Relaxed point defects in ZnMo2O7 (P21)

Each is one defect in a periodic cell, named by the atoms that it adds and removes. Nearby atoms may have rearranged, and its site needn't be the most stable one. Unless it was free, the lattice is the bulk crystal's, which may come from another functional.

Sc in place of one Zn atom (Mo12O42ScZn5, charge -1, atomic moments summing to 1.8 μB), loosely relaxed in r2SCAN:
60
Lattice="4.9457 0 8.4462 5.2569 -8.8428 0.6955 10.825 0 -6.3597" pbc="T T T"
O 12.55 -4.225 -5.229
O 15.892 -8.809 -4.342
O 9.067 -3.672 -3.47
Mo 12.822 -3.45 -3.504
Sc 11.342 -0.075 -3.089
O 11.993 -1.926 -2.997
O 14.383 -3.778 -2.793
O 11.734 -4.561 -2.646
O 9.516 -0.203 -2.345
O 9.343 -6.35 -1.903
Zn 9.917 -4.462 -1.843
O 12.154 -8.14 -1.521
Mo 8.587 -7.869 -1.491
O 14.675 -6.408 -1.246
Zn 15.159 -4.534 -1.113
O 17.532 -8.07 -0.782
Mo 13.714 -7.818 -0.771
O 8.229 -3.818 -0.813
O 5.477 -4.4 -0.66
O 13.513 -3.76 -0.128
O 7.422 -6.382 -0.042
O 10.736 -4.296 -0.004
Mo 7.032 -4.697 0.08
O 8.812 -8.637 0.242
O 12.636 -6.337 0.52
Mo 12.283 -4.647 0.719
O 15.99 -4.433 0.706
O 14.018 -8.637 0.965
O 18.02 -6.386 1.292
Mo 3.504 -0.27 1.337
Mo 17.551 -4.714 1.446
O 3.093 -1.951 1.529
O 19.35 -8.656 1.619
O 6.973 -4.207 1.864
Mo 8.742 -0.289 2.023
O 8.296 -1.971 2.175
O 12.228 -4.212 2.526
Mo 13.997 -0.283 2.696
O 10.314 0 2.747
O 10.316 -8.819 2.756
O 7.549 -8.207 2.907
O 13.594 -1.962 2.853
O 12.805 -8.213 3.61
Mo 7.209 -3.414 3.592
Zn 5.905 -0.03 3.909
O 6.454 -1.916 4.078
O 18.06 -8.213 4.253
O 8.786 -3.645 4.307
Mo 12.433 -3.458 4.263
O 6.2 -4.56 4.439
Zn 11.125 -0.068 4.57
O 11.67 -1.95 4.691
O 4.06 -0.102 4.682
O 11.417 -4.578 5.138
O 9.257 -0.159 5.367
O 9.096 -6.323 5.812
Zn 9.582 -4.433 5.965
O 11.936 -8.059 6.268
Mo 8.311 -7.81 6.278
O 7.918 -3.769 6.946

Sc in place of one Zn atom (Mo12O42ScZn5, charge -3), loosely relaxed in r2SCAN:
60
Lattice="4.9457 0 8.4462 5.2569 -8.8428 0.6955 10.825 0 -6.3597" pbc="T T T"
O 12.503 -4.122 -5.309
O 10.685 -0.31 -4.867
O 13.201 -8.387 -4.142
O 8.999 -3.736 -3.557
Mo 12.856 -3.39 -3.535
O 14.379 -3.942 -2.895
Sc 11.301 -0.149 -2.861
O 11.676 -4.553 -2.796
O 12.037 -1.961 -2.732
O 9.506 -0.323 -2.128
Zn 9.928 -4.459 -1.911
O 9.412 -6.377 -1.717
O 12.145 -8.343 -1.489
Mo 8.571 -7.889 -1.382
O 14.762 -6.554 -1.407
Zn 15.218 -4.677 -1.207
O 8.221 -3.842 -0.889
Mo 13.658 -7.813 -0.74
O 5.439 -4.362 -0.716
O 17.541 -8.168 -0.532
O 13.703 -3.722 -0.202
O 10.81 -4.043 -0.106
Mo 6.995 -4.643 0.049
O 7.368 -6.336 0.06
O 12.62 -6.261 0.163
O 8.697 -8.668 0.341
Mo 12.352 -4.551 0.546
O 16.012 -4.788 0.673
O 13.955 -8.454 1.075
O 18.233 -6.44 1.469
Mo 17.572 -4.808 1.46
Mo 3.399 -0.163 1.496
O 19.589 -8.671 1.721
O 3.006 -1.886 1.744
O 6.953 -4.013 1.778
Mo 8.728 -0.107 2.122
O 8.323 -1.813 2.293
O 12.262 -4.389 2.423
O 13.573 -2.103 2.695
Mo 14.088 -0.445 2.734
O 10.258 -8.697 2.817
O 7.419 -8.114 3.067
O 15.555 -8.567 3.517
Mo 7.227 -3.285 3.547
O 12.738 -8.06 3.69
Mo 12.372 -3.577 4.128
O 6.426 -1.832 4.116
O 6.201 -4.485 4.345
O 8.793 -3.622 4.262
O 11.539 -2.057 4.442
Zn 11.098 -0.149 4.589
Zn 11.141 -8.785 4.677
O 4.05 -0.121 4.733
O 11.353 -4.664 5.07
O 9.222 -0.184 5.426
O 9.054 -6.34 5.772
Zn 9.54 -4.446 5.908
O 11.903 -8.003 6.366
Mo 8.354 -7.822 6.396
O 7.856 -3.819 6.883

Sc in place of one Zn atom (Mo12O42ScZn5, charge -2, atomic moments summing to 2.7 μB), loosely relaxed in r2SCAN:
60
Lattice="4.9457 0 8.4462 5.2569 -8.8428 0.6955 10.825 0 -6.3597" pbc="T T T"
O 12.532 -4.209 -5.258
O 15.913 -8.831 -4.315
O 9.073 -3.692 -3.472
Mo 12.861 -3.431 -3.51
O 11.949 -1.95 -2.965
Sc 11.321 -0.093 -3.023
O 14.413 -3.812 -2.795
O 11.755 -4.588 -2.68
O 9.487 -0.231 -2.322
O 9.357 -6.357 -1.854
Zn 9.959 -4.465 -1.868
O 12.124 -8.151 -1.522
Mo 8.586 -7.879 -1.468
O 14.706 -6.43 -1.266
Zn 15.178 -4.56 -1.128
Mo 13.686 -7.805 -0.774
O 8.242 -3.824 -0.825
O 17.49 -8.11 -0.711
O 5.485 -4.363 -0.681
O 13.536 -3.741 -0.133
O 7.395 -6.374 -0.036
O 10.741 -4.239 -0.015
Mo 7.031 -4.683 0.067
O 8.768 -8.648 0.269
O 12.625 -6.324 0.467
Mo 12.288 -4.625 0.692
O 15.998 -4.444 0.685
O 13.988 -8.63 0.983
O 18.029 -6.377 1.328
Mo 17.562 -4.704 1.437
Mo 3.478 -0.253 1.379
O 19.383 -8.679 1.636
O 3.078 -1.942 1.596
O 6.971 -4.184 1.847
Mo 8.717 -0.267 2.031
O 8.287 -1.96 2.176
O 12.239 -4.248 2.496
O 10.328 -8.821 2.723
Mo 14.021 -0.3 2.707
O 7.536 -8.173 2.947
O 13.57 -1.986 2.887
O 15.546 -8.808 3.445
O 12.777 -8.199 3.623
Mo 7.223 -3.396 3.58
Zn 5.874 -0.021 3.925
O 6.472 -1.904 4.088
O 18.057 -8.223 4.24
Mo 12.461 -3.425 4.224
O 8.801 -3.638 4.282
O 6.225 -4.553 4.42
O 4.054 -0.129 4.638
Zn 11.13 -0.062 4.563
O 11.638 -1.948 4.679
O 11.423 -4.563 5.082
O 9.25 -0.165 5.377
O 9.131 -6.341 5.819
Zn 9.607 -4.461 5.927
O 11.939 -8.047 6.278
Mo 8.309 -7.824 6.291
O 7.936 -3.777 6.917

Sc in place of one Zn atom (Mo12O42ScZn5, atomic moments summing to 0.9 μB), loosely relaxed in r2SCAN:
60
Lattice="4.9457 0 8.4462 5.2569 -8.8428 0.6955 10.825 0 -6.3597" pbc="T T T"
O 12.511 -4.205 -5.199
O 15.887 -8.795 -4.349
O 9.08 -3.665 -3.465
Mo 12.782 -3.466 -3.47
Sc 11.342 -0.051 -3.099
O 12.044 -1.911 -2.978
O 14.35 -3.717 -2.762
O 11.738 -4.574 -2.62
O 9.532 -0.177 -2.365
O 9.307 -6.344 -1.944
Zn 9.877 -4.463 -1.817
O 12.142 -8.128 -1.538
Mo 8.575 -7.864 -1.506
O 14.648 -6.388 -1.254
Zn 15.16 -4.531 -1.106
O 17.551 -8.006 -0.787
Mo 13.704 -7.817 -0.782
O 8.208 -3.814 -0.797
O 5.461 -4.416 -0.652
O 13.506 -3.788 -0.117
O 7.424 -6.387 -0.044
O 10.738 -4.342 -0.009
Mo 7.018 -4.706 0.092
O 8.824 -8.634 0.235
O 12.642 -6.357 0.563
Mo 12.28 -4.669 0.741
O 16.005 -4.479 0.713
O 14.033 -8.656 0.948
O 18.034 -6.372 1.34
Mo 3.505 -0.299 1.31
Mo 17.559 -4.707 1.467
O 3.083 -1.975 1.459
O 19.363 -8.62 1.599
O 6.963 -4.212 1.873
Mo 8.756 -0.302 2.003
O 5.051 -0.031 2.062
O 8.298 -1.979 2.169
O 12.228 -4.2 2.537
Mo 13.996 -0.265 2.683
O 10.325 -0.029 2.744
O 13.621 -1.941 2.83
O 7.56 -8.232 2.89
O 12.827 -8.209 3.586
Mo 7.214 -3.418 3.597
Zn 5.949 -0.034 3.875
O 6.457 -1.919 4.078
O 18.06 -8.207 4.239
O 8.787 -3.651 4.323
Mo 12.438 -3.469 4.278
O 6.193 -4.554 4.442
Zn 11.117 -0.073 4.565
O 11.708 -1.946 4.692
O 4.073 -0.088 4.679
O 11.428 -4.582 5.154
O 9.247 -0.156 5.372
O 9.061 -6.307 5.815
Zn 9.589 -4.415 5.982
O 11.93 -8.059 6.248
Mo 8.331 -7.817 6.256
O 7.901 -3.759 6.96

Sc in place of one Zn atom (Mo24O84ScZn11, charge +1), loosely relaxed in r2SCAN:
120
Lattice="-4.9457 8.8428 -8.4462 -4.9457 -8.8428 -8.4462 -10.825 8.8428 6.3597" pbc="T T T"
O -10.11 0.06 -15.542
Sc -9.279 -0.033 -13.676
O -8.698 -1.921 -13.565
O -11.172 -0.147 -12.869
O -11.445 2.494 -12.509
Zn -10.855 4.381 -12.348
O -8.452 0.793 -11.999
Mo -12.206 1.009 -12.008
O -12.529 5.047 -11.357
Mo -6.838 1.017 -11.302
O -15.275 4.437 -11.23
O -7.262 -3.777 -10.679
O -7.273 5.078 -10.65
O -13.315 2.47 -10.625
Mo -13.726 4.155 -10.478
O -10.013 4.414 -10.532
O -11.924 0.267 -10.299
O -8.02 2.497 -9.892
Mo -8.461 4.169 -9.771
O -6.595 0.276 -9.596
Mo -17.179 8.56 -9.224
O -17.599 6.891 -9.081
O -13.793 4.67 -8.701
Mo -11.962 -0.263 -8.506
Mo -11.96 8.57 -8.526
O -15.64 8.83 -8.464
O -12.379 6.896 -8.39
O -18.39 9.464 -8.327
O -8.525 -4.166 -8.01
O -8.531 4.695 -7.992
Mo -6.69 -0.268 -7.811
O -10.405 0.006 -7.764
Mo -6.738 8.598 -7.849
O -10.399 8.83 -7.782
O -7.103 -1.941 -7.693
O -7.116 6.926 -7.702
O -13.15 0.636 -7.62
O -13.145 9.477 -7.639
O -5.139 0 -7.065
O -17.219 5.118 -6.969
Mo -13.542 5.399 -6.956
O -7.923 9.487 -6.957
O -7.887 0.631 -6.937
Zn -14.793 8.795 -6.638
O -14.262 6.918 -6.497
Mo -8.285 -3.454 -6.261
O -11.961 5.163 -6.254
Mo -8.288 5.393 -6.243
O -14.571 4.283 -6.1
Zn -9.59 8.78 -5.964
Zn -9.56 -0.057 -5.949
O -8.993 -1.929 -5.806
O -8.989 6.924 -5.797
O -16.666 8.75 -5.831
O -6.701 -3.688 -5.562
O -6.691 5.173 -5.56
O -9.309 -4.571 -5.405
O -9.31 4.278 -5.39
O -16.944 11.371 -5.388
Zn -4.307 -0.062 -5.257
Zn -16.411 4.365 -5.276
Zn -16.418 13.269 -5.277
O -11.43 8.691 -5.151
O -3.747 -1.935 -5.1
O -11.42 -0.138 -5.143
O -14.028 0.743 -4.99
O -14.035 9.587 -4.978
O -11.74 2.501 -4.755
O -4.056 -4.581 -4.706
O -4.048 4.278 -4.698
O -11.733 11.335 -4.731
Zn -11.174 4.375 -4.591
Zn -11.166 13.209 -4.604
O -6.164 -0.142 -4.453
O -8.773 0.74 -4.297
Mo -12.447 0.98 -4.293
O -8.813 9.606 -4.299
Mo -12.446 9.809 -4.286
O -6.479 2.498 -4.056
Zn -5.936 4.366 -3.893
O -3.526 0.762 -3.617
Mo -7.192 0.974 -3.597
O -12.844 5.046 -3.603
O -12.837 13.893 -3.604
O -15.583 4.404 -3.465
O -15.586 13.287 -3.457
Mo -1.947 0.992 -2.921
O -7.59 5.06 -2.906
O -13.636 11.321 -2.864
O -13.606 2.462 -2.842
O -10.332 4.421 -2.779
Mo -14.027 4.139 -2.716
Mo -14.03 12.995 -2.727
O -12.184 0.228 -2.541
O -12.207 9.096 -2.544
O -8.363 2.48 -2.16
O -5.061 4.44 -2.102
Mo -8.781 4.154 -2.023
O -6.954 0.242 -1.858
O -3.099 2.491 -1.475
Mo -3.511 4.167 -1.345
O -1.732 0.242 -1.171
O -14.096 4.658 -0.937
O -14.074 13.498 -0.921
Mo -12.268 8.569 -0.764
O -12.688 6.896 -0.63
O -8.844 4.674 -0.242
O -10.715 8.839 -0.013
O -7.424 6.907 0.07
O -13.462 9.472 0.117
Mo -13.855 5.389 0.8
Mo -13.845 14.2 0.792
O -12.274 5.162 1.504
Mo -8.598 5.395 1.499
Zn -9.878 8.787 1.801
O -9.308 6.919 1.956
O -7.014 5.162 2.195
O -9.624 4.286 2.367
O -11.74 8.709 2.604
O -12.056 11.352 2.976

Sc in place of one Zn atom (Mo12O42ScZn5, charge +1), loosely relaxed in HSE06:
60
Lattice="4.9457 0 8.4462 5.2569 -8.8428 0.6955 10.825 0 -6.3597" pbc="T T T"
O 12.539 -4.196 -5.192
O 15.858 -8.774 -4.29
O 9.062 -3.674 -3.482
Mo 12.755 -3.49 -3.485
Sc 11.457 -0.053 -3.143
O 12.035 -1.93 -3.049
O 14.305 -3.73 -2.795
O 11.732 -4.55 -2.627
O 9.575 -0.143 -2.311
O 9.294 -6.361 -1.944
Zn 9.835 -4.474 -1.803
O 12.256 -8.089 -1.513
Mo 8.588 -7.865 -1.488
O 14.532 -6.378 -1.262
Zn 15.138 -4.495 -1.096
O 17.553 -8.043 -0.797
Mo 13.787 -7.854 -0.772
O 8.186 -3.806 -0.786
O 5.472 -4.433 -0.669
O 7.422 -6.366 -0.053
O 13.465 -3.811 -0.115
O 10.751 -4.402 -0.007
Mo 7.007 -4.706 0.081
O 8.849 -8.601 0.25
O 12.669 -6.36 0.61
O 15.996 -4.454 0.724
Mo 12.272 -4.691 0.755
O 14.037 -8.592 0.933
O 17.96 -6.36 1.33
Mo 3.544 -0.287 1.302
O 3.13 -1.939 1.449
Mo 17.534 -4.706 1.465
O 19.354 -8.58 1.623
O 6.953 -4.19 1.851
Mo 8.754 -0.283 2.014
O 5.061 -0.018 2.068
O 8.348 -1.938 2.158
O 12.223 -4.159 2.521
Mo 14.002 -0.245 2.689
O 10.296 -0.014 2.749
O 13.645 -1.903 2.824
O 7.588 -8.245 2.884
O 12.841 -8.229 3.588
Mo 7.171 -3.469 3.583
Zn 5.935 -0.07 3.899
O 6.455 -1.964 4.025
O 18.068 -8.22 4.251
O 8.729 -3.691 4.293
Mo 12.439 -3.462 4.266
O 6.149 -4.582 4.419
Zn 11.127 -0.077 4.573
O 11.746 -1.942 4.694
O 4.054 -0.097 4.718
O 11.424 -4.555 5.115
O 9.29 -0.131 5.423
O 9.033 -6.34 5.842
Zn 9.573 -4.43 5.958
O 11.972 -8.102 6.261
Mo 8.32 -7.833 6.271
O 7.875 -3.797 6.961

Sc in place of one Zn atom (Mo12O42ScZn5, atomic moments summing to 0.9 μB), loosely relaxed in HSE06:
60
Lattice="4.9457 0 8.4462 5.2569 -8.8428 0.6955 10.825 0 -6.3597" pbc="T T T"
O 12.526 -4.188 -5.19
O 15.882 -8.801 -4.327
O 9.056 -3.674 -3.475
Mo 12.756 -3.458 -3.48
Sc 11.315 -0.039 -3.072
O 12.04 -1.922 -3.011
O 14.3 -3.715 -2.78
O 11.727 -4.539 -2.639
O 9.563 -0.197 -2.339
O 9.305 -6.367 -1.908
Zn 9.848 -4.471 -1.809
O 12.185 -8.163 -1.532
Mo 8.573 -7.874 -1.487
O 14.688 -6.424 -1.23
Zn 15.162 -4.562 -1.116
O 17.584 -8.032 -0.789
Mo 13.712 -7.818 -0.765
O 8.192 -3.823 -0.774
O 5.471 -4.411 -0.65
O 13.511 -3.791 -0.108
O 7.399 -6.37 -0.036
O 10.772 -4.317 -0.022
Mo 7.006 -4.705 0.099
O 8.792 -8.623 0.25
O 12.642 -6.327 0.545
Mo 12.288 -4.655 0.733
O 16.029 -4.458 0.72
O 14.061 -8.679 0.964
O 18.011 -6.348 1.344
Mo 3.482 -0.288 1.317
Mo 17.557 -4.699 1.48
O 3.085 -1.952 1.466
O 19.368 -8.613 1.607
O 6.967 -4.207 1.865
Mo 8.76 -0.31 2
O 5.01 -0.004 2.06
O 8.316 -1.975 2.168
O 12.236 -4.189 2.518
Mo 14.021 -0.271 2.68
O 10.305 -0.026 2.748
O 13.652 -1.932 2.821
O 7.546 -8.248 2.894
O 12.831 -8.224 3.552
Mo 7.209 -3.412 3.578
Zn 5.951 -0.032 3.866
O 6.468 -1.926 4.049
O 18.087 -8.224 4.212
O 8.755 -3.646 4.317
Mo 12.437 -3.476 4.256
O 6.187 -4.529 4.407
O 11.714 -1.967 4.65
Zn 11.127 -0.073 4.569
O 4.074 -0.083 4.704
O 11.426 -4.569 5.117
O 9.238 -0.148 5.403
O 9.052 -6.326 5.842
Zn 9.582 -4.419 5.974
O 11.953 -8.063 6.255
Mo 8.338 -7.828 6.268
O 7.891 -3.77 6.982

Sc in place of one Zn atom (Mo12O42ScZn5, charge -1, atomic moments summing to 1.8 μB), loosely relaxed in HSE06:
60
Lattice="4.9457 0 8.4462 5.2569 -8.8428 0.6955 10.825 0 -6.3597" pbc="T T T"
O 12.541 -4.251 -5.264
O 15.862 -8.807 -4.332
O 9.007 -3.679 -3.485
Mo 12.858 -3.437 -3.518
Sc 11.292 -0.117 -3.063
O 11.948 -1.928 -3.049
O 14.387 -3.804 -2.784
O 11.726 -4.567 -2.684
O 9.517 -0.223 -2.316
O 9.319 -6.359 -1.875
Zn 9.972 -4.455 -1.87
O 12.164 -8.157 -1.515
Mo 8.582 -7.863 -1.473
O 14.719 -6.448 -1.191
Zn 15.157 -4.566 -1.126
O 17.577 -8.055 -0.797
Mo 13.703 -7.814 -0.753
O 8.247 -3.852 -0.807
O 5.514 -4.389 -0.669
O 13.499 -3.766 -0.097
O 7.403 -6.369 -0.024
O 10.755 -4.292 0.023
Mo 7.046 -4.694 0.079
O 8.795 -8.612 0.26
O 12.623 -6.327 0.531
Mo 12.283 -4.649 0.727
O 16.018 -4.445 0.701
O 14.045 -8.662 0.992
O 18.028 -6.399 1.308
Mo 3.48 -0.245 1.343
Mo 17.552 -4.732 1.455
O 3.126 -1.915 1.512
O 19.355 -8.64 1.612
O 6.993 -4.187 1.847
Mo 8.75 -0.29 2.022
O 8.322 -1.96 2.169
O 12.231 -4.204 2.519
Mo 14.002 -0.278 2.683
O 10.261 -8.769 2.782
O 13.617 -1.939 2.834
O 7.522 -8.221 2.899
O 15.553 -8.841 3.46
O 12.814 -8.219 3.58
Mo 7.216 -3.414 3.573
Zn 5.925 -0.033 3.906
O 6.467 -1.928 4.048
O 18.077 -8.219 4.215
O 8.772 -3.633 4.292
Mo 12.403 -3.472 4.251
O 6.229 -4.549 4.403
Zn 11.132 -0.054 4.584
O 11.678 -1.96 4.65
O 4.071 -0.074 4.744
O 11.39 -4.577 5.1
O 9.237 -0.144 5.408
O 9.042 -6.326 5.811
Zn 9.558 -4.421 5.973
O 11.958 -8.043 6.269
Mo 8.308 -7.809 6.283
O 7.909 -3.784 6.975

Sc in place of one Zn atom (Mo12O42ScZn5, charge -2, atomic moments summing to 2.7 μB), loosely relaxed in HSE06:
60
Lattice="4.9457 0 8.4462 5.2569 -8.8428 0.6955 10.825 0 -6.3597" pbc="T T T"
O 12.501 -4.211 -5.286
O 10.62 -0.01 -4.991
O 9.026 -3.658 -3.474
Mo 12.863 -3.444 -3.525
O 11.912 -1.981 -3.023
Sc 11.302 -0.143 -2.993
O 14.391 -3.814 -2.79
O 11.743 -4.615 -2.715
O 9.48 -0.241 -2.295
Zn 10.014 -4.453 -1.889
O 9.343 -6.355 -1.845
O 12.152 -8.134 -1.514
Mo 8.6 -7.866 -1.463
O 14.72 -6.451 -1.211
Zn 15.169 -4.568 -1.147
Mo 13.697 -7.808 -0.755
O 8.278 -3.84 -0.812
O 17.491 -8.184 -0.711
O 5.542 -4.331 -0.692
O 13.509 -3.741 -0.105
O 7.4 -6.347 -0.023
O 10.765 -4.234 0.019
Mo 7.061 -4.667 0.066
O 8.746 -8.631 0.269
O 12.614 -6.302 0.499
Mo 12.292 -4.62 0.716
O 16.01 -4.418 0.664
O 13.995 -8.625 1.011
O 17.988 -6.361 1.316
Mo 17.544 -4.698 1.433
Mo 3.456 -0.249 1.359
O 3.099 -1.926 1.539
O 19.415 -8.716 1.657
O 6.997 -4.157 1.831
Mo 8.705 -0.263 2.042
O 8.325 -1.947 2.166
O 12.246 -4.223 2.511
O 10.272 -8.773 2.702
Mo 14.027 -0.32 2.686
O 13.587 -1.991 2.834
O 7.524 -8.197 2.919
O 15.505 -8.789 3.474
O 12.748 -8.234 3.612
Mo 7.233 -3.405 3.568
Zn 5.815 -0.037 3.948
O 6.497 -1.924 4.059
O 18.079 -8.233 4.189
Mo 12.44 -3.424 4.23
O 8.791 -3.637 4.279
O 6.244 -4.555 4.382
Zn 11.16 -0.023 4.564
O 11.691 -1.931 4.668
O 4.045 -0.146 4.662
O 11.415 -4.537 5.058
O 9.261 -0.145 5.42
O 9.169 -6.368 5.868
Zn 9.574 -4.49 5.947
O 11.99 -8.035 6.276
Mo 8.279 -7.814 6.3
O 7.925 -3.78 6.951

Sc in place of one Zn atom (Mo12O42ScZn5, charge -3), relaxed in HSE06:
60
Lattice="4.9457 0 8.4462 5.2569 -8.8428 0.6955 10.825 0 -6.3597" pbc="T T T"
O 12.341 -3.913 -5.454
O 10.66 -0.548 -4.648
O 13.25 -8.565 -4.041
Mo 12.872 -3.153 -3.641
O 11.557 -4.232 -2.999
O 14.282 -3.944 -3.044
Sc 11.299 -0.07 -2.654
O 12.291 -1.792 -2.565
Zn 9.944 -4.536 -1.991
O 9.615 -0.532 -1.856
O 14.99 -6.861 -1.576
O 9.383 -6.452 -1.633
O 12.272 -8.549 -1.394
Zn 15.153 -4.924 -1.373
Mo 8.62 -8.003 -1.323
O 5.486 -3.898 -0.989
O 8.292 -3.827 -0.908
Mo 13.739 -7.924 -0.703
O 17.623 -8.133 -0.264
O 13.853 -3.751 -0.301
O 10.923 -4.209 -0.208
Mo 6.893 -4.391 -0.084
O 12.851 -6.295 -0.013
O 6.962 -6.078 -0.02
O 8.587 -8.486 0.421
Mo 12.495 -4.593 0.39
O 16.043 -5.055 0.599
O 14.076 -8.372 1.183
Mo 17.522 -4.788 1.456
O 18.313 -6.326 1.708
O 6.801 -3.764 1.658
O 2.903 -1.734 1.732
O 19.748 -8.518 1.924
Mo 8.783 -0.077 2.178
O 12.318 -4.511 2.296
O 8.333 -1.751 2.251
Mo 8.546 -8.751 2.362
O 13.666 -2.136 2.552
Mo 14.165 -0.531 2.828
O 10.175 -8.559 2.974
O 7.239 -7.911 3.174
Mo 7.112 -3.262 3.454
O 15.576 -8.641 3.646
O 12.819 -8.028 3.734
Mo 12.262 -3.821 4
O 8.667 -3.623 4.133
O 6.407 -1.81 4.054
O 6.111 -4.457 4.189
O 11.548 -2.252 4.297
Zn 11.164 -8.712 4.695
Zn 11.159 -0.353 4.686
O 11.165 -4.873 4.833
O 13.775 -4.015 4.787
O 4.087 -0.077 4.969
O 9.323 -0.316 5.609
Zn 9.423 -4.392 5.806
O 9.004 -6.319 5.927
O 11.972 -8.103 6.414
Mo 8.421 -7.804 6.592
O 7.722 -3.83 6.786
